Relaxed crystal structures

TiSn2 (Fddd), relaxed in r2SCAN+rVV10:
{"group": "Fddd", "origin": 2, "cell": {"a": 5.659, "b": 9.766, "c": 19.19}, "sites": [["Ti", "16g", 0.125, 0.125, 0.2529], ["Sn", "16f", 0.125, 0.2927, 0.125], ["Sn", "16g", 0.125, 0.125, 0.5326]]}

HfSn (P213), relaxed in r2SCAN+rVV10:
{"group": "P2_13", "cell": {"a": 5.62}, "sites": [["Hf", "4a", 0.1066, 0.1066, 0.1066], ["Sn", "4a", 0.4065, 0.4065, 0.4065]]}

Sn (I41/amd), relaxed in r2SCAN+rVV10:
{"group": "I4_1/amd", "origin": 1, "cell": {"a": 5.851, "c": 3.17}, "sites": [["Sn", "4a", 0, 0, 0]]}
